Relaxed structures from a DFT study of CH2 adsorbed on Al/Rh-terminated RhAl(110)

They can include metastable forms and reference structures, such as a clean host or a free molecule. Learned potentials proposed many of the starting structures, and made any amorphous part.

A slab (Al32CH2Rh32), relaxed in rev-vdW-DF2 with the first 32 atoms held:
67
Lattice="10.3569 0 0 -3.4523 9.7646 0 0 0 22.5" pbc="T T F"
Rh 0.863 1.221 6
Al 3.452 1.221 6
Rh 6.042 1.221 6
Al 8.631 1.221 6
Al 0 3.662 6
Rh 2.589 3.662 6
Al 5.178 3.662 6
Rh 7.768 3.662 6
Rh -0.863 6.103 6
Al 1.726 6.103 6
Rh 4.315 6.103 6
Al 6.905 6.103 6
Al -1.726 8.544 6
Rh 0.863 8.544 6
Al 3.452 8.544 6
Rh 6.042 8.544 6
Al 0 0 8.114
Rh 2.589 0 8.114
Al 5.178 0 8.114
Rh 7.768 0 8.114
Rh -0.863 2.441 8.114
Al 1.726 2.441 8.114
Rh 4.315 2.441 8.114
Al 6.905 2.441 8.114
Al -1.726 4.882 8.114
Rh 0.863 4.882 8.114
Al 3.452 4.882 8.114
Rh 6.042 4.882 8.114
Rh -2.589 7.324 8.114
Al 0 7.324 8.114
Rh 2.589 7.324 8.114
Al 5.179 7.324 8.114
Rh 0.871 1.213 10.185
Rh 6.035 1.233 10.193
Al 8.64 1.214 10.239
Rh 2.588 3.648 10.194
Al -0.006 3.66 10.238
Rh 7.754 3.663 10.193
Rh -0.875 6.106 10.188
Al 1.718 6.109 10.245
Rh 4.328 6.109 10.194
Rh 6.052 8.539 10.185
Rh 0.857 8.554 10.188
Al 3.452 8.55 10.238
Al 3.456 1.225 10.256
Al 5.166 3.67 10.257
Al 6.902 6.098 10.256
Al -1.725 8.543 10.257
Rh -0.857 2.447 12.237
Rh 0.822 4.888 12.246
Rh 2.57 7.361 12.246
Rh 4.311 9.757 12.237
Rh 2.601 0.029 12.263
Rh 4.32 2.545 12.344
Rh 5.945 4.844 12.345
Rh 7.744 7.303 12.262
Al 10.349 0.005 12.415
Al 6.96 2.403 12.413
Al 3.359 4.949 12.388
Al -0.011 7.331 12.417
Al 5.18 0.054 12.458
Al 1.729 2.457 12.468
Al 8.581 4.863 12.457
Al 5.164 7.315 12.468
C 5.674 3.311 13.841
H 6.481 2.739 14.377
H 5.095 3.722 14.676

A slab (Al32CH2Rh32), relaxed in rev-vdW-DF2 with the first 32 atoms held:
67
Lattice="10.3569 0 0 -3.4523 9.7646 0 0 0 22.5" pbc="T T F"
Rh 0.863 1.221 6
Al 3.452 1.221 6
Rh 6.042 1.221 6
Al 8.631 1.221 6
Al 0 3.662 6
Rh 2.589 3.662 6
Al 5.178 3.662 6
Rh 7.768 3.662 6
Rh -0.863 6.103 6
Al 1.726 6.103 6
Rh 4.315 6.103 6
Al 6.905 6.103 6
Al -1.726 8.544 6
Rh 0.863 8.544 6
Al 3.452 8.544 6
Rh 6.042 8.544 6
Al 0 0 8.114
Rh 2.589 0 8.114
Al 5.178 0 8.114
Rh 7.768 0 8.114
Rh -0.863 2.441 8.114
Al 1.726 2.441 8.114
Rh 4.315 2.441 8.114
Al 6.905 2.441 8.114
Al -1.726 4.882 8.114
Rh 0.863 4.882 8.114
Al 3.452 4.882 8.114
Rh 6.042 4.882 8.114
Rh -2.589 7.324 8.114
Al 0 7.324 8.114
Rh 2.589 7.324 8.114
Al 5.179 7.324 8.114
Rh 0.862 1.219 10.185
Al 3.457 1.218 10.242
Rh 6.048 1.216 10.215
Al 8.64 1.218 10.237
Al -0.001 3.665 10.247
Rh 2.578 3.668 10.18
Al 5.178 3.656 10.238
Rh 7.773 3.658 10.185
Rh -0.86 6.103 10.187
Al 1.724 6.104 10.244
Rh 4.322 6.097 10.184
Al 6.909 6.099 10.242
Al -1.725 8.537 10.242
Rh 6.034 8.545 10.191
Rh 0.875 8.554 10.21
Al 3.455 8.548 10.259
Rh 2.572 -0.001 12.244
Rh -0.859 2.441 12.246
Rh 4.247 2.482 12.229
Rh 6.054 4.852 12.247
Rh 2.601 7.301 12.236
Rh 7.771 7.31 12.25
Rh 0.857 4.884 12.258
Rh 4.386 9.758 12.274
Al 1.7 2.449 12.43
Al 6.91 2.406 12.404
Al -1.723 4.88 12.447
Al 3.447 4.892 12.439
Al -0.003 7.323 12.432
Al 5.202 7.3 12.419
Al -3.442 9.744 12.432
Al 5.128 0.001 12.52
C 6.505 0.694 13.844
H 6.363 1.712 14.287
H 6.749 0.071 14.719

A slab (Al32CH2Rh32), relaxed in rev-vdW-DF2 with the first 32 atoms held:
67
Lattice="10.3569 0 0 -3.4523 9.7646 0 0 0 22.5" pbc="T T F"
Rh 0.863 1.221 6
Al 3.452 1.221 6
Rh 6.042 1.221 6
Al 8.631 1.221 6
Al 0 3.662 6
Rh 2.589 3.662 6
Al 5.178 3.662 6
Rh 7.768 3.662 6
Rh -0.863 6.103 6
Al 1.726 6.103 6
Rh 4.315 6.103 6
Al 6.905 6.103 6
Al -1.726 8.544 6
Rh 0.863 8.544 6
Al 3.452 8.544 6
Rh 6.042 8.544 6
Al 0 0 8.114
Rh 2.589 0 8.114
Al 5.178 0 8.114
Rh 7.768 0 8.114
Rh -0.863 2.441 8.114
Al 1.726 2.441 8.114
Rh 4.315 2.441 8.114
Al 6.905 2.441 8.114
Al -1.726 4.882 8.114
Rh 0.863 4.882 8.114
Al 3.452 4.882 8.114
Rh 6.042 4.882 8.114
Rh -2.589 7.324 8.114
Al 0 7.324 8.114
Rh 2.589 7.324 8.114
Al 5.179 7.324 8.114
Rh 0.856 1.222 10.19
Al 3.454 1.213 10.242
Rh 6.053 1.231 10.21
Al 0.01 3.659 10.237
Rh 2.588 3.66 10.185
Al 5.183 3.659 10.242
Rh 7.774 3.657 10.216
Rh -0.858 6.099 10.185
Al 1.725 6.106 10.247
Rh 4.303 6.11 10.18
Al 6.903 6.097 10.238
Al -1.722 8.54 10.243
Rh 0.866 8.544 10.187
Al 3.45 8.545 10.244
Rh 6.049 8.539 10.184
Al 8.634 1.225 10.259
Rh 4.298 2.44 12.244
Rh 0.867 4.883 12.246
Rh 5.974 4.923 12.23
Rh -2.577 7.293 12.247
Rh 4.327 9.742 12.236
Rh -0.86 9.751 12.249
Rh -0.79 2.433 12.274
Rh 2.583 7.325 12.258
Al 5.175 0 12.432
Al 1.737 2.421 12.432
Al 8.636 4.846 12.405
Al 3.426 4.89 12.43
Al 0.002 7.321 12.447
Al 5.173 7.334 12.439
Al -3.429 9.741 12.419
Al 6.854 2.443 12.522
C 8.233 3.13 13.847
H 8.092 4.149 14.289
H 8.477 2.508 14.721

A slab (Al32CH2Rh32), relaxed in rev-vdW-DF2 with the first 32 atoms held:
67
Lattice="10.3569 0 0 -3.4523 9.7646 0 0 0 22.5" pbc="T T F"
Rh 0.863 1.221 6
Al 3.452 1.221 6
Rh 6.042 1.221 6
Al 8.631 1.221 6
Al 0 3.662 6
Rh 2.589 3.662 6
Al 5.178 3.662 6
Rh 7.768 3.662 6
Rh -0.863 6.103 6
Al 1.726 6.103 6
Rh 4.315 6.103 6
Al 6.905 6.103 6
Al -1.726 8.544 6
Rh 0.863 8.544 6
Al 3.452 8.544 6
Rh 6.042 8.544 6
Al 0 0 8.114
Rh 2.589 0 8.114
Al 5.178 0 8.114
Rh 7.768 0 8.114
Rh -0.863 2.441 8.114
Al 1.726 2.441 8.114
Rh 4.315 2.441 8.114
Al 6.905 2.441 8.114
Al -1.726 4.882 8.114
Rh 0.863 4.882 8.114
Al 3.452 4.882 8.114
Rh 6.042 4.882 8.114
Rh -2.589 7.324 8.114
Al 0 7.324 8.114
Rh 2.589 7.324 8.114
Al 5.179 7.324 8.114
Rh 0.852 1.223 10.187
Al 3.444 1.226 10.245
Rh 6.055 1.227 10.194
Rh 2.583 3.671 10.187
Al 5.178 3.668 10.238
Rh 7.778 3.656 10.184
Rh -0.855 6.095 10.184
Rh 4.309 6.115 10.193
Al 6.913 6.096 10.24
Al -1.731 8.542 10.238
Rh 0.862 8.529 10.194
Rh 6.028 8.546 10.193
Al 8.628 1.216 10.256
Al 0.001 3.66 10.256
Al 1.73 6.107 10.256
Al 3.441 8.552 10.257
Rh 2.548 0.006 12.246
Rh 4.296 2.478 12.246
Rh 6.037 4.874 12.237
Rh -2.583 7.33 12.237
Rh 9.471 2.421 12.263
Rh 0.874 4.91 12.263
Rh 2.593 7.426 12.345
Rh 4.22 9.726 12.345
Al 5.085 0.066 12.388
Al 1.715 2.449 12.417
Al 8.623 4.888 12.415
Al 5.234 7.284 12.413
Al 6.89 2.433 12.468
Al 3.453 4.935 12.457
Al 0.003 7.339 12.469
Al 6.855 9.746 12.457
C 3.947 8.193 13.842
H 4.753 7.621 14.379
H 3.367 8.604 14.675
